Relaxed structures: Fm-3m KF(100) on Im-3 IrSb3(110)

9 cells of KF(100) on 2 of IrSb3(110), with [01-3] along [1-1-1]; the film is strained by +1.7% and −4.2% in the plane and +0.8% along its normal. The learned potential PET-MAD placed the film on the substrate, for up to three pairs of terminations. DFT then relaxed up to 6 Å on each side of the interface, with the rest of the substrate held and the rest of the film rigid, and the same atoms of each slab alone.

The interface (63 F, 32 Ir, 63 K and 96 Sb atoms), relaxed in r2SCAN+rVV10:
254
Lattice="8.0458 0 0 2.682 15.1714 0 0 0 57.6" pbc="T T F"
Ir 3.998 0.118 6.672
Ir 9.362 7.703 6.672
Sb 2.631 2.128 7.294
Sb 7.995 9.713 7.294
Sb 4.612 4.264 7.359
Sb 9.976 11.849 7.359
Sb 8.11 5.656 7.452
Sb 5.428 13.242 7.452
Sb 5.437 0.147 8.689
Sb 6.89 2.585 8.65
Sb 2.755 7.733 8.689
Sb 4.208 10.17 8.65
Sb 6.43 6.848 9.501
Sb 3.748 14.434 9.501
Ir 1.307 1.918 9.583
Sb 1.706 4.518 9.629
Ir 4.064 5.663 9.601
Ir 6.671 9.504 9.583
Sb 7.069 12.104 9.629
Ir 9.428 13.248 9.601
Sb 3.612 1.348 10.686
Sb 8.975 8.934 10.686
Sb 5.259 3.674 10.759
Sb 2.577 11.26 10.759
Sb 8.093 5.654 11.659
Sb 5.412 13.24 11.659
Sb 8.085 1.798 11.905
Sb 3.682 6.95 11.905
Sb 5.403 9.383 11.905
Sb 9.046 14.536 11.905
Ir 4.023 0 12.911
Ir 6.705 3.793 12.911
Ir 1.341 7.586 12.911
Ir 4.023 11.378 12.911
Sb 1.682 0.636 13.918
Sb 5.325 5.788 13.918
Sb 7.046 8.221 13.918
Sb 2.643 13.374 13.918
Sb 5.325 1.924 14.136
Sb 2.643 9.509 14.136
Sb 8.085 3.919 15.142
Sb 1.682 6.243 15.142
Sb 5.403 11.505 15.142
Sb 7.046 13.829 15.142
Sb 3.682 3.086 16.149
Sb 9.046 10.671 16.149
Sb 7.046 0.707 16.243
Ir 1.341 1.896 16.196
Ir 4.023 5.689 16.196
Sb 4.364 8.293 16.243
Ir 6.705 9.482 16.196
Ir 9.387 13.275 16.196
Sb 6.364 5.136 17.25
Sb 8.007 7.46 17.25
Sb 3.682 12.721 17.25
Sb 5.325 15.045 17.25
Sb 5.403 1.869 18.256
Sb 2.721 9.455 18.256
Sb 1 3.157 18.474
Sb 2.721 5.591 18.474
Sb 6.364 10.743 18.474
Sb 8.085 13.176 18.474
Ir 4.023 0 19.481
Ir 6.705 3.793 19.481
Ir 1.341 7.586 19.481
Ir 4.023 11.378 19.481
Sb 2.643 1.995 20.487
Sb 4.364 4.429 20.487
Sb 8.007 9.581 20.487
Sb 9.728 12.014 20.487
Sb 8.007 5.717 20.705
Sb 5.325 13.302 20.705
Sb 5.403 0.126 21.712
Sb 7.046 2.45 21.712
Sb 2.721 7.712 21.712
Sb 4.364 10.036 21.712
Sb 6.364 6.879 22.718
Sb 3.682 14.464 22.718
Ir 1.341 1.896 22.765
Sb 1.682 4.5 22.813
Ir 4.023 5.689 22.765
Ir 6.705 9.482 22.765
Sb 7.046 12.086 22.813
Ir 9.387 13.275 22.765
Sb 3.682 1.343 23.819
Sb 5.325 3.667 23.819
Sb 9.046 8.928 23.819
Sb 2.643 11.252 23.819
Sb 8.085 5.662 24.825
Sb 5.403 13.248 24.825
Sb 8.085 1.798 25.044
Sb 3.682 6.95 25.044
Sb 5.403 9.383 25.044
Sb 9.046 14.536 25.044
Ir 4.023 0 26.05
Ir 6.705 3.793 26.05
Ir 1.341 7.586 26.05
Ir 4.023 11.378 26.05
Sb 1.671 0.63 27.088
Sb 5.327 5.805 27.08
Sb 7.045 8.215 27.074
Sb 2.649 13.383 27.067
Sb 5.3 1.938 27.292
Sb 2.647 9.508 27.306
Sb 1.687 6.194 28.214
Sb 7.063 13.768 28.205
Sb 8.067 3.872 28.294
Sb 5.428 11.432 28.279
Sb 3.626 3.128 29.302
Sb 9.079 10.694 29.341
Ir 1.314 1.886 29.401
Ir 3.968 5.728 29.38
Ir 6.748 9.456 29.374
Ir 9.353 13.304 29.357
Sb 6.974 0.753 29.473
Sb 4.339 8.348 29.514
Sb 8.147 7.337 30.348
Sb 3.689 12.69 30.328
Sb 5.455 14.938 30.33
Sb 6.344 5.113 30.356
Sb 5.166 1.938 31.441
Sb 2.449 5.764 31.573
Sb 2.727 9.718 31.567
Sb 7.875 13.372 31.552
Sb 0.892 3.174 31.724
Sb 6.561 10.703 31.7
Ir 6.556 3.787 32.466
Ir 4.277 11.534 32.468
F 5.831 3.364 34.446
F 5.048 11.713 34.456
K 6.541 0.582 34.763
K 3.259 2.369 34.827
K 4.71 5.889 34.802
K 1.446 7.437 34.816
K 4.375 14.299 34.842
K 6.193 8.989 34.866
F 7.141 6.511 35.048
K 7.649 12.475 34.963
F 0.847 1.542 35.134
F 2.489 4.866 35.146
F 3.795 8.328 35.131
F 10.081 13.274 35.068
F 6.799 15.028 35.091
K 8.207 4.091 35.194
F 8.45 9.953 35.165
K 2.735 10.728 35.158
F 6.501 0.734 37.568
F 3.265 2.384 37.586
K 5.627 3.226 37.617
F 4.763 5.712 37.602
K 7.106 6.619 37.636
F 1.437 7.422 37.626
F 6.163 9.154 37.605
K 5.287 11.639 37.644
F 7.658 12.474 37.621
K 10.049 13.364 37.641
F 4.426 14.121 37.588
K 6.802 15.028 37.638
K 0.877 1.5 37.667
F 8.005 4.053 37.724
K 2.372 4.917 37.683
K 3.816 8.23 37.671
K 8.566 9.928 37.696
F 2.917 10.812 37.709
K 6.505 0.685 40.301
F 0.843 1.528 40.301
K 3.227 2.371 40.301
F 5.611 3.214 40.301
K 7.995 4.057 40.301
F 2.333 4.899 40.301
K 4.717 5.742 40.301
F 7.101 6.585 40.301
K 1.439 7.428 40.301
F 3.823 8.271 40.301
K 6.207 9.114 40.301
F 8.591 9.957 40.301
K 2.929 10.8 40.301
F 5.313 11.642 40.301
K 7.697 12.485 40.301
F 10.081 13.328 40.301
K 4.419 14.171 40.301
F 6.803 15.014 40.301
F 6.505 0.685 42.959
K 0.843 1.528 42.959
F 3.227 2.371 42.959
K 5.611 3.214 42.959
F 7.995 4.057 42.959
K 2.333 4.899 42.959
F 4.717 5.742 42.959
K 7.101 6.585 42.959
F 1.439 7.428 42.959
K 3.823 8.271 42.959
F 6.207 9.114 42.959
K 8.591 9.957 42.959
F 2.929 10.8 42.959
K 5.313 11.642 42.959
F 7.697 12.485 42.959
K 10.081 13.328 42.959
F 4.419 14.171 42.959
K 6.803 15.014 42.959
K 6.505 0.685 45.617
F 0.843 1.528 45.617
K 3.227 2.371 45.617
F 5.611 3.214 45.617
K 7.995 4.057 45.617
F 2.333 4.899 45.617
K 4.717 5.742 45.617
F 7.101 6.585 45.617
K 1.439 7.428 45.617
F 3.823 8.271 45.617
K 6.207 9.114 45.617
F 8.591 9.957 45.617
K 2.929 10.8 45.617
F 5.313 11.642 45.617
K 7.697 12.485 45.617
F 10.081 13.328 45.617
K 4.419 14.171 45.617
F 6.803 15.014 45.617
F 6.512 0.691 48.286
K 0.851 1.535 48.277
F 3.234 2.377 48.286
K 5.619 3.221 48.277
F 8.002 4.062 48.286
K 2.341 4.907 48.277
F 4.724 5.748 48.286
K 7.109 6.593 48.277
F 1.446 7.434 48.286
K 3.831 8.278 48.277
F 6.214 9.119 48.286
K 8.599 9.964 48.277
F 2.936 10.805 48.286
K 5.321 11.65 48.277
F 7.704 12.491 48.286
K 10.089 13.335 48.277
F 4.426 14.176 48.286
K 6.811 15.021 48.277
K 6.504 0.685 50.938
F 0.843 1.526 50.915
K 3.226 2.371 50.938
F 5.611 3.212 50.915
K 7.994 4.056 50.938
F 2.333 4.897 50.915
K 4.716 5.742 50.938
F 7.101 6.583 50.915
K 1.438 7.428 50.938
F 3.823 8.269 50.915
K 6.206 9.113 50.938
F 8.591 9.955 50.915
K 2.928 10.799 50.938
F 5.312 11.64 50.915
K 7.696 12.485 50.938
F 10.08 13.326 50.915
K 4.418 14.171 50.938
F 6.802 15.012 50.915

The strained slab of Fm-3m KF(100) alone (63 F and 63 K atoms), relaxed in r2SCAN+rVV10:
126
Lattice="8.0458 0 0 2.682 15.1714 0 0 0 30.24" pbc="T T F"
K 3.222 2.359 7.141
K 7.991 4.048 7.138
K 4.712 5.731 7.14
K 1.436 7.419 7.136
K 6.202 9.102 7.138
K 2.925 10.791 7.142
K 7.691 12.476 7.14
K 4.413 14.162 7.138
K 6.5 0.676 7.152
F 0.84 1.518 7.162
F 5.607 3.204 7.166
F 2.329 4.888 7.163
F 7.098 6.574 7.16
F 3.819 8.26 7.162
F 8.586 9.946 7.163
F 5.308 11.632 7.164
F 10.076 13.317 7.165
F 6.799 15.002 7.162
F 6.504 0.676 9.798
K 0.842 1.518 9.809
F 3.224 2.361 9.799
K 5.61 3.203 9.813
F 7.991 4.048 9.801
K 2.331 4.888 9.807
F 4.714 5.733 9.802
K 7.1 6.574 9.806
F 1.437 7.418 9.798
K 3.821 8.261 9.809
F 6.204 9.103 9.799
K 8.588 9.946 9.809
F 2.926 10.79 9.8
K 5.312 11.631 9.811
F 7.694 12.476 9.8
K 10.079 13.316 9.81
F 4.416 14.162 9.799
K 6.801 15.003 9.808
K 6.505 0.673 12.466
F 0.843 1.516 12.466
K 3.227 2.359 12.466
F 5.611 3.202 12.466
K 7.995 4.045 12.466
F 2.333 4.888 12.466
K 4.717 5.73 12.466
F 7.101 6.573 12.466
K 1.439 7.416 12.466
F 3.823 8.259 12.466
K 6.207 9.102 12.466
F 8.591 9.945 12.466
K 2.929 10.788 12.466
F 5.313 11.63 12.466
K 7.697 12.473 12.466
F 10.081 13.316 12.466
K 4.419 14.159 12.466
F 6.803 15.002 12.466
F 6.505 0.673 15.124
K 0.843 1.516 15.124
F 3.227 2.359 15.124
K 5.611 3.202 15.124
F 7.995 4.045 15.124
K 2.333 4.888 15.124
F 4.717 5.73 15.124
K 7.101 6.573 15.124
F 1.439 7.416 15.124
K 3.823 8.259 15.124
F 6.207 9.102 15.124
K 8.591 9.945 15.124
F 2.929 10.788 15.124
K 5.313 11.63 15.124
F 7.697 12.473 15.124
K 10.081 13.316 15.124
F 4.419 14.159 15.124
K 6.803 15.002 15.124
K 6.505 0.673 17.783
F 0.843 1.516 17.783
K 3.227 2.359 17.783
F 5.611 3.202 17.783
K 7.995 4.045 17.783
F 2.333 4.888 17.783
K 4.717 5.73 17.783
F 7.101 6.573 17.783
K 1.439 7.416 17.783
F 3.823 8.259 17.783
K 6.207 9.102 17.783
F 8.591 9.945 17.783
K 2.929 10.788 17.783
F 5.313 11.63 17.783
K 7.697 12.473 17.783
F 10.081 13.316 17.783
K 4.419 14.159 17.783
F 6.803 15.002 17.783
K 0.852 1.524 20.443
K 5.619 3.209 20.443
K 2.341 4.895 20.443
K 7.109 6.581 20.443
K 3.831 8.266 20.443
K 8.599 9.952 20.443
K 5.321 11.638 20.443
K 10.089 13.324 20.443
K 6.811 15.009 20.443
F 6.512 0.679 20.451
F 3.234 2.365 20.451
F 8.002 4.05 20.451
F 4.724 5.736 20.451
F 1.446 7.422 20.451
F 6.214 9.107 20.451
F 2.936 10.793 20.451
F 7.704 12.479 20.451
F 4.426 14.165 20.451
K 6.504 0.673 23.104
F 0.843 1.514 23.081
K 3.226 2.359 23.104
F 5.611 3.2 23.081
K 7.994 4.044 23.104
F 2.333 4.885 23.081
K 4.716 5.73 23.104
F 7.101 6.571 23.081
K 1.438 7.416 23.104
F 3.823 8.257 23.081
K 6.206 9.101 23.104
F 8.591 9.943 23.081
K 2.929 10.787 23.104
F 5.313 11.628 23.081
K 7.696 12.473 23.104
F 10.081 13.314 23.081
K 4.418 14.159 23.104
F 6.803 15 23.081
